Relaxed structures from a DFT study of interstitial H in amorphous Ga2O3

They can include metastable forms and reference structures, such as a clean host or a free molecule. Learned potentials proposed many of the starting structures, and made any amorphous part.

A periodic cell (Ga72HO108, charge -1), relaxed in HSE06:
181
Lattice="12.9577 0 0 0 12.9577 0 0 0 12.9577" pbc="T T T"
Ga 9.065 2.034 0.071
O 1.611 5.246 0.248
O 11.732 12.289 0.192
O 8.027 7.162 0.301
O 10.397 8.994 0.319
Ga 8.094 11.844 0.369
O 10.547 3.034 0.606
O 4.957 10.918 0.57
Ga 3.949 2.073 0.671
O 2.335 2.898 0.72
O 2.798 8.09 0.735
Ga 0.535 11.88 0.675
O 8.021 3.387 0.783
O 0.01 7.575 0.77
O 9.199 0.456 0.851
Ga 6.24 3.784 0.864
Ga 9.563 4.656 0.891
O 5.712 8.274 0.874
O 11.403 5.425 0.957
O 6.178 5.451 1.639
O 1.003 10.342 1.62
Ga 1.242 8.561 1.659
O 9.23 11.093 1.757
O 6.92 12.315 1.821
Ga 1.708 4.336 1.917
Ga 4.245 8.344 1.89
Ga 10.645 12.529 1.876
O 5.295 2.434 1.956
Ga 11.523 3.01 2.123
Ga 8.154 7.012 2.122
Ga 10.416 9.604 2.153
O 0.912 12.75 2.25
Ga 12.198 6.476 2.329
Ga 5.463 11.262 2.338
O 11.628 1.169 2.451
O 0.355 3.134 2.492
O 9.109 5.447 2.458
O 11.609 11.028 2.594
O 1.049 5.986 2.727
O 9.104 8.44 2.824
O 11.821 8.294 2.92
O 4.427 9.821 3
O 4.594 12.778 2.998
Ga 0.579 1.359 3.137
O 4.165 6.948 3.081
O 3.064 4.418 3.173
Ga 8.152 12.238 3.236
Ga 5.764 1.254 3.25
Ga 5.702 5.974 3.338
Ga 0.409 11.156 3.279
O 1.957 8.406 3.401
H 11.57 5.676 3.567
O 9.824 12.827 3.649
O 10.549 3.224 3.673
O 7.158 7.034 3.668
Ga 2.455 6.507 3.768
O 7.423 0.988 3.932
O 2.312 1.496 3.932
O 7.021 11.022 4.035
O 2.167 11.361 4.105
Ga 9.572 4.746 4.216
Ga 2.98 9.722 4.168
Ga 3.209 12.862 4.214
Ga 10.867 1.264 4.298
Ga 3.339 3.031 4.318
O 8.005 3.818 4.624
Ga 8.771 7.942 4.617
O 12.662 0.778 4.738
O 4.856 1.986 4.736
Ga 11.823 8.699 4.683
O 5.337 4.962 4.822
O 12.933 10.172 4.843
O 9.715 6.396 5.119
O 10.124 9.297 5.12
Ga 8.23 2.047 5.22
O 2.669 6.628 5.574
O 9.897 1.642 5.843
Ga 7.303 10.697 5.775
O 4.151 12.605 5.796
O 2.904 3.825 5.881
Ga 6.619 4.131 5.872
O 7.678 8.71 5.854
O 3.571 9.554 5.877
Ga 4.016 5.46 6.117
O 11.968 7.707 6.204
Ga 5.496 1.032 6.346
O 12.728 2.919 6.362
Ga 0.366 1.103 6.474
O 6.873 2.36 6.453
O 10.238 4.348 6.542
Ga 11.009 6.079 6.598
Ga 0.445 10.523 6.597
O 6.719 12.61 6.64
Ga 4.414 11.012 6.657
O 4.841 7.144 6.791
Ga 10.144 9.912 6.836
O 8.808 11.18 6.759
O 1.139 12.18 6.838
Ga 6.273 8.245 6.907
O 5.947 10.103 6.902
Ga 3.154 8.089 7.076
O 1.342 8.984 7.072
Ga 10.986 2.648 7.209
O 7.341 5.127 7.217
O 12.789 5.639 7.182
O 2.024 1.532 7.332
O 4.843 4.29 7.364
O 11.672 10.853 7.352
Ga 3.311 2.981 7.498
Ga 0.438 7.372 7.469
O 11.871 0.874 7.642
Ga 0.468 4.018 7.678
O 4.554 1.567 7.897
Ga 7.935 12.348 7.993
Ga 9.025 4.729 8.06
Ga 2.386 12.834 8.063
O 2.194 6.896 8.218
O 9.823 8.928 8.332
O 3.712 11.544 8.26
O 2.154 4.14 8.44
O 10.195 6.219 8.356
Ga 11.293 12.332 8.43
O 9.541 2.89 8.468
O 6.918 8.022 8.648
Ga 6.129 4.703 8.693
O 9.546 0.004 8.847
O 4.161 8.749 8.806
O 12.227 3.291 8.894
O 12.55 7.937 9.063
Ga 8.256 9.153 9.28
O 7.631 10.896 9.323
O 7.081 0.573 9.402
O 7.858 4.872 9.547
Ga 2.755 5.654 9.497
Ga 10.71 7.587 9.52
Ga 5.431 1.501 9.571
O 4.819 5.892 9.604
Ga 3.663 10.301 9.638
Ga 5.389 7.67 9.674
O 1.655 12.682 9.722
Ga 9.466 1.67 9.784
O 1.859 9.938 9.847
O 5.59 3.321 9.897
O 11.917 11.755 10.115
Ga 0.952 8.348 10.255
Ga 12.545 2.521 10.483
O 4.251 0.513 10.586
Ga 0.699 11.201 10.579
Ga 7.616 12.185 10.635
O 9.201 8.347 10.658
O 11.083 1.371 10.81
O 2.965 4.395 10.902
O 2.044 6.988 10.859
O 4.728 10.664 11.071
O 1.272 2.04 11.198
Ga 8.143 4.293 11.217
Ga 2.409 0.559 11.261
O 8.568 2.412 11.253
Ga 4.819 4.475 11.312
O 11.505 6.986 11.261
O 6.006 8.057 11.335
O 0.025 9.456 11.477
Ga 10.968 12.56 11.517
O 12.733 4.041 11.573
O 9.207 12.083 11.572
O 6.633 5.008 11.991
O 9.652 5.005 11.998
Ga 1.657 3.719 12.067
Ga 11.533 5.32 12.06
O 1.402 12.048 12.073
Ga 4.835 12.284 12.147
O 6.674 12.621 12.113
Ga 8.766 8.652 12.42
Ga 5.758 9.608 12.426
O 4.403 6.018 12.45
Ga 11.912 8.361 12.466
O 7.596 10.085 12.527
O 5.031 3.112 12.57
Ga 2.68 6.588 12.573
Ga 6.133 6.697 12.817
O 3.525 0.438 12.944

A periodic cell (Ga72HO108, charge +1), relaxed in r2SCAN:
181
Lattice="12.9577 0 0 0 12.9577 0 0 0 12.9577" pbc="T T T"
O 3.484 0.412 0.015
Ga 9.11 2.081 0.137
O 11.693 12.416 0.236
O 1.545 5.283 0.296
O 8.026 7.171 0.252
O 10.387 8.991 0.326
Ga 8.054 11.91 0.371
Ga 3.949 2.05 0.636
O 4.947 10.894 0.613
O 2.34 2.923 0.674
O 10.58 3.08 0.744
O 0.131 7.734 0.713
O 2.911 8.124 0.655
Ga 0.51 12.021 0.665
Ga 6.272 3.793 0.835
O 8.051 3.411 0.884
O 5.796 8.254 0.939
O 9.165 0.509 0.962
Ga 9.583 4.713 0.966
O 11.445 5.533 0.981
Ga 1.41 8.782 1.463
O 1.068 10.5 1.582
O 6.11 5.435 1.662
O 9.185 11.111 1.717
O 6.871 12.359 1.844
Ga 1.599 4.247 1.883
Ga 4.301 8.3 1.91
Ga 10.595 12.509 1.898
O 5.23 2.486 1.993
Ga 12.402 6.623 2.079
Ga 8.039 7.141 2.086
Ga 10.34 9.619 2.138
Ga 11.436 3.018 2.348
O 0.763 12.818 2.294
O 9.049 5.623 2.432
Ga 5.452 11.236 2.39
O 0.338 3.025 2.516
H 3.945 3.996 2.505
O 11.609 10.952 2.532
O 11.395 1.192 2.766
O 9 8.546 2.82
O 0.964 5.829 2.879
O 3.147 4.122 3.048
O 4.048 6.845 3.03
O 11.712 8.061 2.988
O 4.41 9.771 3.027
O 4.565 12.776 3.006
Ga 5.792 1.224 3.203
Ga 0.511 1.342 3.298
O 1.886 8.487 3.305
Ga 0.385 11.174 3.286
Ga 8.102 12.188 3.254
Ga 5.686 5.989 3.364
O 10.873 3.967 3.725
O 7.083 7.109 3.673
Ga 2.316 6.714 3.79
O 9.81 12.437 3.822
O 7.481 1.002 3.882
O 6.911 11.009 4.039
O 2.249 1.44 4.075
O 2.144 11.365 4.088
Ga 9.432 4.917 4.178
Ga 2.96 9.739 4.182
Ga 3.215 12.829 4.259
Ga 3.332 2.886 4.468
Ga 10.887 0.723 4.561
O 7.962 3.862 4.58
Ga 8.778 8.011 4.613
O 4.9 1.946 4.746
Ga 11.819 8.662 4.695
O 12.711 0.495 4.849
O 5.28 4.938 4.804
O 12.94 10.137 4.825
O 9.721 6.479 5.127
O 10.139 9.344 5.076
Ga 8.249 2.099 5.168
O 2.612 6.661 5.563
O 9.932 1.696 5.758
Ga 7.285 10.7 5.788
O 4.15 12.601 5.837
O 2.851 3.857 5.887
Ga 6.579 4.129 5.889
O 7.696 8.727 5.877
O 3.563 9.565 5.883
Ga 3.984 5.497 6.107
O 12.772 2.856 6.315
O 11.934 7.731 6.254
Ga 5.529 1.022 6.367
O 6.911 2.357 6.438
Ga 0.407 1.049 6.553
O 10.221 4.355 6.589
Ga 11 6.073 6.619
Ga 0.454 10.524 6.596
O 6.721 12.588 6.648
Ga 4.435 11.004 6.683
O 8.816 11.193 6.741
O 4.817 7.148 6.773
Ga 10.154 9.92 6.814
Ga 6.282 8.219 6.907
O 5.952 10.079 6.935
O 1.195 12.157 6.881
O 12.81 5.626 7.122
Ga 3.152 8.133 7.127
O 1.342 8.978 7.069
Ga 11.01 2.677 7.22
O 7.331 5.14 7.217
O 4.843 4.295 7.335
O 11.68 10.871 7.333
O 2.07 1.537 7.354
Ga 3.338 2.995 7.537
Ga 0.438 7.361 7.467
O 11.839 0.86 7.623
Ga 0.504 4.005 7.611
O 4.586 1.572 7.91
Ga 7.949 12.341 8.002
Ga 9.024 4.722 8.083
Ga 2.466 12.838 8.077
O 2.197 6.888 8.212
O 9.823 8.941 8.311
O 3.786 11.558 8.302
O 10.204 6.219 8.385
O 9.517 2.865 8.469
O 2.16 4.139 8.454
Ga 11.281 12.322 8.451
Ga 6.13 4.723 8.694
O 6.917 7.999 8.657
O 12.229 3.302 8.831
O 4.151 8.753 8.814
O 9.542 12.946 8.863
O 12.558 7.944 9.063
Ga 8.252 9.16 9.258
O 7.613 10.902 9.327
O 7.114 0.607 9.427
Ga 2.749 5.662 9.5
Ga 10.712 7.611 9.508
Ga 5.446 1.507 9.598
O 7.859 4.89 9.569
O 4.814 5.892 9.612
Ga 5.383 7.673 9.682
Ga 3.674 10.309 9.664
O 1.656 12.7 9.704
Ga 9.397 1.66 9.8
O 1.862 9.959 9.828
O 5.569 3.339 9.887
O 11.897 11.766 10.14
Ga 0.962 8.368 10.245
Ga 12.52 2.543 10.44
O 4.246 0.535 10.609
O 9.211 8.37 10.644
Ga 0.697 11.229 10.561
Ga 7.592 12.178 10.653
O 11.062 1.409 10.8
O 2.95 4.431 10.934
O 2.042 6.997 10.863
O 4.729 10.666 11.102
Ga 2.396 0.589 11.237
O 1.25 2.067 11.166
Ga 8.176 4.311 11.236
O 8.576 2.436 11.316
Ga 4.82 4.455 11.314
O 11.515 7.02 11.271
O 5.959 8.053 11.363
O 12.716 4.072 11.545
O 0.047 9.501 11.474
Ga 10.954 12.615 11.525
O 9.182 12.166 11.615
Ga 1.618 3.738 12.041
O 6.647 4.983 12.029
O 9.674 5.011 12.058
Ga 11.53 5.351 12.058
O 1.362 12.112 12.058
O 6.642 12.647 12.129
Ga 4.809 12.274 12.18
Ga 11.895 8.429 12.423
Ga 8.752 8.678 12.394
O 4.407 5.976 12.486
Ga 5.757 9.607 12.454
O 7.585 10.117 12.503
O 5.061 3.068 12.553
Ga 2.69 6.562 12.555
Ga 6.135 6.692 12.805

A periodic cell (Ga72HO108, charge +1), relaxed in HSE06:
181
Lattice="12.9577 0 0 0 12.9577 0 0 0 12.9577" pbc="T T T"
Ga 9.109 2.085 0.146
O 11.685 12.411 0.244
O 1.569 5.277 0.302
O 8.018 7.19 0.256
O 10.385 8.989 0.326
Ga 8.052 11.909 0.363
Ga 3.955 2.051 0.619
O 4.946 10.895 0.597
O 2.348 2.92 0.666
O 0.123 7.728 0.726
O 2.903 8.114 0.659
Ga 0.495 12.012 0.676
O 10.571 3.079 0.771
Ga 6.271 3.804 0.828
O 8.046 3.417 0.867
O 5.779 8.257 0.918
O 9.163 0.509 0.958
Ga 9.589 4.711 0.969
O 11.449 5.534 0.981
Ga 1.407 8.771 1.466
O 1.045 10.485 1.583
O 6.101 5.436 1.657
O 9.182 11.116 1.71
O 6.869 12.347 1.832
Ga 1.619 4.237 1.885
Ga 4.298 8.297 1.903
Ga 10.587 12.513 1.901
O 5.228 2.482 1.978
Ga 12.411 6.605 2.092
Ga 8.052 7.151 2.085
Ga 10.328 9.631 2.129
O 0.743 12.8 2.306
Ga 11.454 3.027 2.358
O 9.038 5.623 2.422
Ga 5.443 11.241 2.369
O 0.354 3.012 2.51
H 3.96 3.914 2.504
O 11.597 10.949 2.54
O 11.395 1.205 2.775
O 9.019 8.542 2.831
O 0.986 5.818 2.877
O 3.169 4.086 3.039
O 4.054 6.85 3.03
O 11.728 8.035 3.006
O 4.413 9.772 3.012
O 4.564 12.773 2.998
Ga 5.78 1.227 3.197
Ga 8.093 12.199 3.242
Ga 0.51 1.331 3.301
O 1.899 8.483 3.301
Ga 0.379 11.154 3.287
Ga 5.69 5.995 3.355
O 10.914 4.042 3.694
O 7.083 7.12 3.655
Ga 2.325 6.714 3.79
O 9.801 12.456 3.805
O 7.474 1.016 3.855
O 6.915 11.03 4.041
O 2.246 1.422 4.075
O 2.148 11.355 4.078
Ga 9.447 4.935 4.166
Ga 2.971 9.737 4.173
Ga 3.218 12.818 4.255
Ga 3.32 2.868 4.472
Ga 10.887 0.722 4.559
O 7.991 3.871 4.579
Ga 8.774 8.016 4.624
O 4.886 1.93 4.736
Ga 11.816 8.65 4.702
O 5.307 4.955 4.809
O 12.933 10.132 4.83
O 12.705 0.515 4.858
Ga 8.246 2.1 5.146
O 9.707 6.482 5.139
O 10.144 9.33 5.101
O 2.629 6.65 5.558
O 9.931 1.712 5.732
Ga 7.277 10.725 5.787
O 4.157 12.59 5.825
O 2.871 3.849 5.884
Ga 6.605 4.141 5.878
O 7.673 8.746 5.861
O 3.549 9.561 5.879
Ga 4.004 5.496 6.105
O 11.952 7.703 6.244
O 12.772 2.861 6.341
Ga 5.53 1.023 6.359
O 6.905 2.364 6.4
Ga 0.399 1.054 6.563
O 10.229 4.359 6.604
Ga 11.003 6.071 6.632
Ga 0.441 10.518 6.601
O 6.739 12.608 6.64
Ga 4.408 11 6.682
O 8.809 11.197 6.749
O 4.821 7.163 6.768
Ga 10.144 9.929 6.823
Ga 6.271 8.249 6.905
O 5.939 10.102 6.923
O 1.173 12.152 6.888
Ga 3.147 8.123 7.121
O 1.334 8.978 7.08
Ga 11.011 2.679 7.218
O 7.338 5.12 7.231
O 12.803 5.625 7.165
O 4.839 4.306 7.341
O 11.67 10.873 7.344
O 2.067 1.526 7.362
Ga 3.337 2.998 7.533
Ga 0.435 7.359 7.482
O 11.824 0.855 7.617
Ga 0.497 4.006 7.64
O 4.594 1.587 7.894
Ga 7.945 12.35 8.007
Ga 9.03 4.718 8.092
Ga 2.432 12.826 8.089
O 2.199 6.886 8.209
O 9.82 8.939 8.312
O 3.753 11.548 8.296
O 10.198 6.223 8.39
O 9.533 2.864 8.472
O 2.164 4.138 8.453
Ga 11.277 12.325 8.46
O 6.91 8.024 8.65
Ga 6.13 4.712 8.696
O 4.147 8.752 8.812
O 12.239 3.284 8.852
O 9.539 12.955 8.877
O 12.555 7.942 9.075
Ga 8.254 9.165 9.257
O 7.63 10.908 9.33
O 7.09 0.595 9.419
Ga 2.756 5.664 9.495
Ga 10.709 7.611 9.51
Ga 5.435 1.505 9.587
O 7.861 4.868 9.574
O 4.819 5.896 9.607
Ga 5.384 7.676 9.675
Ga 3.664 10.302 9.662
O 1.646 12.692 9.721
Ga 9.437 1.672 9.81
O 5.561 3.336 9.886
O 1.859 9.957 9.859
O 11.896 11.768 10.148
Ga 0.955 8.368 10.258
Ga 12.533 2.542 10.461
O 4.236 0.535 10.597
O 9.213 8.379 10.642
Ga 0.691 11.225 10.581
Ga 7.6 12.191 10.646
O 11.08 1.402 10.813
O 2.951 4.443 10.932
O 2.037 6.998 10.862
O 4.722 10.664 11.094
Ga 2.393 0.586 11.243
O 1.262 2.072 11.171
Ga 8.179 4.308 11.244
O 8.6 2.436 11.317
Ga 4.822 4.461 11.307
O 11.509 7.016 11.277
O 5.962 8.057 11.352
O 0.035 9.493 11.482
Ga 10.953 12.609 11.533
O 12.72 4.069 11.562
O 9.18 12.172 11.617
Ga 1.627 3.743 12.042
O 6.65 4.989 12.025
O 9.679 5.003 12.066
Ga 11.53 5.349 12.064
O 1.345 12.121 12.072
O 6.641 12.638 12.119
Ga 4.811 12.27 12.162
Ga 11.892 8.416 12.433
Ga 8.752 8.683 12.388
Ga 5.759 9.61 12.443
O 4.413 5.985 12.466
Ga 2.697 6.56 12.547
O 7.586 10.116 12.501
O 5.061 3.083 12.552
Ga 6.137 6.699 12.795
O 3.496 0.416 12.954

A periodic cell (Ga72HO108, charge +1), relaxed in r2SCAN:
181
Lattice="12.9577 0 0 0 12.9577 0 0 0 12.9577" pbc="T T T"
O 3.487 0.429 0.049
Ga 9.099 2.071 0.124
O 11.709 12.381 0.23
O 1.548 5.305 0.322
O 8.037 7.173 0.252
O 10.397 8.975 0.326
Ga 8.079 11.894 0.373
O 2.892 8.156 0.587
Ga 3.92 2.073 0.701
O 2.309 2.929 0.732
O 10.56 3.089 0.716
O 0.116 7.737 0.677
O 4.936 10.862 0.652
Ga 0.525 11.986 0.675
O 8.03 3.409 0.848
Ga 6.24 3.747 0.884
Ga 9.547 4.718 0.949
O 11.356 5.582 0.943
O 5.819 8.264 0.921
O 9.17 0.506 0.959
Ga 1.398 8.731 1.496
O 1.074 10.461 1.606
O 6.148 5.403 1.678
O 9.236 11.098 1.692
Ga 4.279 8.428 1.804
O 6.902 12.306 1.837
Ga 1.563 4.254 1.934
Ga 10.606 12.494 1.894
O 5.241 2.463 2.009
H 4.093 6.072 1.997
Ga 12.307 6.674 2.03
Ga 8.064 7.173 2.086
Ga 10.382 9.618 2.145
Ga 11.389 2.972 2.326
O 0.804 12.812 2.286
O 9.032 5.622 2.437
Ga 5.479 11.226 2.434
O 0.274 3.016 2.492
O 11.633 10.976 2.571
O 11.394 1.147 2.738
O 4.108 6.714 2.738
O 9.005 8.571 2.833
O 0.75 5.838 2.871
O 11.689 8.149 2.947
O 4.596 12.772 3.039
O 4.433 9.73 3.072
O 2.901 4.459 3.215
Ga 5.757 1.264 3.275
Ga 0.534 1.352 3.27
O 2.007 8.329 3.258
Ga 0.412 11.186 3.299
Ga 8.096 12.214 3.266
Ga 5.842 5.88 3.403
O 10.721 3.795 3.736
Ga 2.279 6.397 3.744
O 7.097 7.133 3.678
O 9.795 12.432 3.84
O 7.464 1.014 3.893
O 2.288 1.509 4.001
O 6.908 11.017 4.046
O 2.183 11.347 4.07
Ga 9.4 4.902 4.184
Ga 2.926 9.667 4.189
Ga 3.201 12.863 4.247
Ga 3.313 3.059 4.366
Ga 10.887 0.733 4.543
O 7.9 3.885 4.595
Ga 8.812 8.021 4.624
Ga 11.85 8.659 4.688
O 12.725 0.507 4.825
O 4.856 2.026 4.766
O 5.27 4.955 4.835
O 0.062 10.092 4.828
O 9.745 6.472 5.105
O 10.177 9.335 5.098
Ga 8.249 2.12 5.165
O 2.715 6.696 5.452
O 9.922 1.681 5.761
Ga 7.276 10.715 5.796
O 4.131 12.63 5.834
O 2.865 3.87 5.926
Ga 6.532 4.103 5.949
O 7.72 8.738 5.881
O 3.545 9.582 5.894
Ga 3.969 5.51 6.15
O 12.005 7.659 6.193
O 12.768 2.853 6.322
Ga 5.504 1.032 6.368
Ga 0.405 1.043 6.539
O 6.913 2.333 6.453
O 10.217 4.346 6.574
Ga 11.028 6.045 6.607
Ga 0.473 10.502 6.615
Ga 4.433 11.027 6.67
O 8.809 11.208 6.746
O 6.688 12.576 6.658
O 4.835 7.155 6.811
Ga 10.148 9.941 6.82
Ga 6.305 8.219 6.902
O 5.937 10.07 6.92
O 1.196 12.144 6.884
Ga 3.183 8.162 7.149
O 1.36 8.963 7.12
Ga 11.006 2.665 7.206
O 7.335 5.143 7.227
O 12.821 5.587 7.164
O 2.058 1.529 7.344
O 4.873 4.289 7.347
O 11.69 10.866 7.329
Ga 3.338 2.976 7.525
Ga 0.474 7.32 7.453
O 11.83 0.847 7.597
Ga 0.519 3.965 7.642
O 4.577 1.569 7.927
Ga 7.932 12.357 8.008
Ga 9.025 4.721 8.077
O 2.26 6.801 8.11
Ga 2.459 12.841 8.083
O 9.831 8.944 8.308
O 3.789 11.567 8.302
O 10.208 6.218 8.361
Ga 11.277 12.323 8.444
O 9.527 2.868 8.466
O 2.172 4.088 8.504
Ga 6.136 4.721 8.724
O 6.924 8.009 8.658
O 4.136 8.761 8.837
O 12.238 3.268 8.851
O 9.538 12.954 8.861
O 12.576 7.925 9.035
Ga 8.261 9.168 9.262
O 7.614 10.904 9.329
O 7.091 0.596 9.429
Ga 2.758 5.645 9.488
Ga 10.722 7.604 9.486
Ga 5.433 1.506 9.616
O 7.862 4.879 9.571
O 4.812 5.893 9.632
Ga 5.385 7.674 9.668
Ga 3.682 10.332 9.677
O 1.655 12.731 9.716
Ga 9.423 1.666 9.801
O 1.867 9.986 9.829
O 5.559 3.338 9.915
O 11.9 11.78 10.132
Ga 0.953 8.399 10.226
Ga 12.533 2.542 10.471
O 4.243 0.53 10.635
O 9.219 8.369 10.639
Ga 0.7 11.256 10.557
Ga 7.584 12.181 10.659
O 11.067 1.41 10.821
O 2.044 7.016 10.807
O 2.94 4.484 10.988
O 4.732 10.681 11.123
O 1.26 2.079 11.209
Ga 8.143 4.286 11.239
O 11.509 7.017 11.239
Ga 2.405 0.598 11.265
O 8.56 2.416 11.303
Ga 4.812 4.461 11.35
O 5.955 8.057 11.351
O 0.022 9.517 11.438
Ga 10.957 12.609 11.53
O 12.708 4.079 11.566
O 9.183 12.165 11.61
O 6.622 5.002 12.011
O 9.642 5.004 12.033
Ga 11.492 5.349 12.033
Ga 1.61 3.752 12.091
O 1.382 12.099 12.069
O 6.641 12.63 12.146
Ga 4.806 12.283 12.225
Ga 11.888 8.432 12.388
Ga 8.769 8.678 12.388
Ga 5.778 9.624 12.44
Ga 2.67 6.561 12.503
O 7.601 10.114 12.489
O 5.029 3.075 12.584
O 4.399 5.987 12.576
Ga 6.154 6.707 12.777

A periodic cell (Ga72HO108, charge +1), relaxed in HSE06:
181
Lattice="12.9577 0 0 0 12.9577 0 0 0 12.9577" pbc="T T T"
O 3.497 0.43 0.031
Ga 9.101 2.076 0.134
O 11.702 12.378 0.238
O 1.569 5.3 0.325
O 8.028 7.191 0.255
O 10.395 8.977 0.325
Ga 8.078 11.893 0.367
O 2.887 8.146 0.594
O 4.941 10.863 0.639
Ga 3.927 2.071 0.685
O 2.323 2.93 0.725
O 0.109 7.736 0.692
Ga 0.511 11.976 0.686
O 10.549 3.092 0.751
O 8.025 3.417 0.827
Ga 6.237 3.745 0.881
O 11.35 5.596 0.941
O 5.803 8.262 0.902
O 9.171 0.505 0.953
Ga 9.551 4.721 0.954
Ga 1.398 8.721 1.501
O 1.059 10.448 1.609
O 6.122 5.391 1.676
O 9.234 11.103 1.692
Ga 4.278 8.414 1.801
O 6.903 12.296 1.829
Ga 1.576 4.244 1.932
Ga 10.602 12.498 1.897
O 5.252 2.438 1.985
H 4.102 6.061 2.007
Ga 12.308 6.663 2.044
Ga 8.074 7.19 2.084
Ga 10.379 9.622 2.14
Ga 11.406 2.982 2.345
O 0.78 12.796 2.298
O 9.007 5.623 2.427
Ga 5.477 11.223 2.418
O 0.292 2.996 2.481
O 11.625 10.973 2.572
O 4.108 6.706 2.74
O 11.382 1.16 2.752
O 9.019 8.572 2.845
O 0.764 5.831 2.863
O 11.691 8.137 2.957
O 4.598 12.759 3.033
O 4.434 9.726 3.056
O 2.906 4.444 3.216
Ga 5.759 1.248 3.258
Ga 0.54 1.343 3.274
O 2.018 8.323 3.258
Ga 0.408 11.167 3.299
Ga 8.098 12.209 3.253
Ga 5.852 5.886 3.395
O 10.8 3.919 3.706
Ga 2.283 6.384 3.747
O 7.091 7.149 3.657
O 9.794 12.434 3.834
O 7.469 1.017 3.868
O 2.295 1.492 3.992
O 6.911 11.03 4.045
O 2.185 11.336 4.064
Ga 9.411 4.923 4.173
Ga 2.937 9.663 4.179
Ga 3.208 12.85 4.24
Ga 3.315 3.039 4.358
Ga 10.891 0.719 4.546
O 7.932 3.886 4.594
Ga 8.805 8.029 4.636
O 4.855 2.004 4.744
Ga 11.845 8.652 4.693
O 12.726 0.53 4.834
O 5.305 4.965 4.837
O 0.046 10.094 4.833
Ga 8.246 2.115 5.145
O 9.721 6.477 5.121
O 10.18 9.32 5.126
O 2.724 6.67 5.452
O 9.929 1.707 5.724
Ga 7.265 10.741 5.796
O 4.138 12.619 5.824
O 2.896 3.853 5.916
Ga 6.56 4.11 5.944
O 7.693 8.758 5.865
O 3.532 9.573 5.889
Ga 3.994 5.502 6.14
O 12.028 7.622 6.169
Ga 5.504 1.031 6.356
O 6.91 2.335 6.419
O 12.771 2.861 6.351
Ga 0.398 1.052 6.552
O 10.226 4.351 6.59
Ga 11.028 6.043 6.618
Ga 0.458 10.5 6.619
O 6.707 12.595 6.649
Ga 4.401 11.021 6.669
O 4.834 7.169 6.799
Ga 10.136 9.952 6.831
O 8.8 11.213 6.753
Ga 6.289 8.25 6.9
O 5.921 10.095 6.908
O 1.174 12.143 6.893
Ga 3.176 8.152 7.144
O 1.348 8.965 7.12
Ga 11.006 2.668 7.201
O 7.346 5.122 7.242
O 12.809 5.588 7.216
O 4.88 4.298 7.346
O 11.678 10.87 7.341
O 2.055 1.519 7.359
Ga 3.339 2.976 7.519
Ga 0.467 7.322 7.465
O 11.811 0.843 7.585
Ga 0.511 3.969 7.676
O 4.588 1.583 7.909
Ga 7.927 12.364 8.015
Ga 9.033 4.72 8.088
O 2.251 6.815 8.121
Ga 2.425 12.829 8.098
O 9.825 8.945 8.31
O 3.756 11.558 8.296
O 10.201 6.226 8.365
O 9.545 2.867 8.469
O 2.183 4.098 8.49
Ga 11.273 12.327 8.454
O 6.914 8.034 8.65
Ga 6.138 4.712 8.726
O 4.134 8.761 8.832
O 9.534 0.005 8.876
O 12.252 3.245 8.876
O 12.569 7.933 9.043
Ga 8.26 9.172 9.261
O 7.627 10.911 9.334
O 7.069 0.585 9.423
Ga 2.765 5.651 9.483
Ga 10.717 7.607 9.489
Ga 5.422 1.504 9.606
O 7.865 4.854 9.576
O 4.816 5.898 9.622
Ga 5.384 7.677 9.661
Ga 3.672 10.325 9.675
O 1.644 12.72 9.735
Ga 9.458 1.678 9.81
O 5.548 3.335 9.912
O 1.864 9.982 9.855
O 11.898 11.783 10.14
Ga 0.947 8.396 10.233
Ga 12.542 2.54 10.498
O 4.233 0.531 10.624
O 9.219 8.377 10.636
Ga 0.694 11.248 10.579
Ga 7.591 12.193 10.655
O 11.082 1.403 10.836
O 2.038 7.016 10.81
O 2.94 4.49 10.98
O 4.722 10.677 11.117
O 1.27 2.083 11.218
Ga 8.146 4.284 11.25
O 11.505 7.016 11.244
Ga 2.401 0.594 11.273
O 8.584 2.416 11.305
Ga 4.813 4.465 11.344
O 5.957 8.062 11.34
O 0.013 9.508 11.444
Ga 10.954 12.603 11.539
O 12.709 4.077 11.587
O 9.182 12.167 11.612
O 6.623 5.008 12.004
O 9.646 4.995 12.041
Ga 11.491 5.351 12.039
Ga 1.62 3.757 12.092
O 1.366 12.105 12.083
O 6.639 12.621 12.137
Ga 4.808 12.277 12.21
Ga 11.886 8.422 12.398
Ga 8.769 8.683 12.384
Ga 5.78 9.625 12.431
O 4.402 5.996 12.55
Ga 2.674 6.561 12.498
O 7.601 10.112 12.491
O 5.027 3.088 12.581
Ga 6.153 6.712 12.762
